Relaxed structures from a DFT study of rutile TiO2 with 1 Zr for Ti in 8 formula units; (001) film at -2% biaxial strain

They can include metastable forms, forms that only their symmetry keeps from distorting, and reference structures, such as a clean host or a free molecule. Many lattices were held, and may come from another functional. Learned potentials proposed many of the starting structures, and made any amorphous part.

A crystal, started in the rutile structure (Ti7ZrO16), relaxed in PBEsol while clamped as a (001) film:
{"group": "C2/m", "cell": {"a": 13.702, "b": 6.379, "c": 6.467, "beta": 118.14}, "sites": [["O", "4i", 0, 0.5, 0.6867], ["O", "4i", 0, 0, 0.8059], ["O", "4i", 0.2488, 0.5, 0.5512], ["O", "4i", 0.2489, 0.5, 0.9423], ["O", "8j", 0.1227, 0.1956, 0.6233], ["O", "8j", 0.1349, 0.2993, 0.1342], ["Ti", "2c", 0, 0, 0.5], ["Ti", "4i", 0.1263, 0, 0.1446], ["Ti", "4i", 0.1263, 0.5, 0.6153], ["Ti", "4i", 0.2454, 0, 0.7646], ["Zr", "2b", 0, 0.5, 0]]}

A crystal, started in the rutile structure (Ti7ZrO16), relaxed in r2SCAN+rVV10 while clamped as a (001) film:
{"group": "C2/m", "cell": {"a": 13.732, "b": 6.373, "c": 6.448, "beta": 117.98}, "sites": [["O", "4i", 0.0001, 0.5, 0.3137], ["O", "4i", 0.0002, 0, 0.1943], ["O", "4i", 0.2489, 0.5, 0.5512], ["O", "4i", 0.2489, 0.5, 0.9432], ["O", "8j", 0.1228, 0.1956, 0.6234], ["O", "8j", 0.1349, 0.2991, 0.1342], ["Ti", "2c", 0, 0, 0.5], ["Ti", "4i", 0.1263, 0.5, 0.6188], ["Ti", "4i", 0.1265, 0, 0.1413], ["Ti", "4i", 0.2454, 0, 0.7598], ["Zr", "2b", 0, 0.5, 0]]}

A crystal, started in the rutile structure (Ti7ZrO16), relaxed in LDA while clamped as a (001) film:
{"group": "C2/m", "cell": {"a": 13.597, "b": 6.332, "c": 6.389, "beta": 118.01}, "sites": [["O", "4i", 0.0002, 0.5, 0.6865], ["O", "4i", 0.0004, 0, 0.8061], ["O", "4i", 0.249, 0.5, 0.5511], ["O", "4i", 0.2492, 0.5, 0.9438], ["O", "8j", 0.1226, 0.1959, 0.6227], ["O", "8j", 0.1351, 0.299, 0.1348], ["Ti", "2c", 0, 0, 0.5], ["Ti", "4i", 0.1262, 0, 0.1377], ["Ti", "4i", 0.1266, 0.5, 0.6211], ["Ti", "4i", 0.2451, 0, 0.7557], ["Zr", "2b", 0, 0.5, 0]]}

A crystal, started in the rutile structure (Ti7ZrO16), relaxed in LDA while clamped as a (001) film:
{"group": "C2", "cell": {"a": 13.594, "b": 6.332, "c": 6.389, "beta": 118.02}, "sites": [["O", "4c", 0.0002, 0.8618, 0.6874], ["O", "4c", 0.0004, 0.3687, 0.8068], ["O", "4c", 0.1222, 0.1663, 0.6222], ["O", "4c", 0.1228, 0.558, 0.6228], ["O", "4c", 0.1301, 0.0551, 0.1297], ["O", "4c", 0.1407, 0.654, 0.1405], ["O", "4c", 0.249, 0.8581, 0.5512], ["O", "4c", 0.2493, 0.8578, 0.9437], ["Ti", "2b", 0, 0.3653, 0.5], ["Ti", "4c", 0.1264, 0.8655, 0.6213], ["Ti", "4c", 0.1266, 0.3506, 0.1377], ["Ti", "4c", 0.2455, 0.3647, 0.7556], ["Zr", "2a", 0, 0.8281, 0]]}
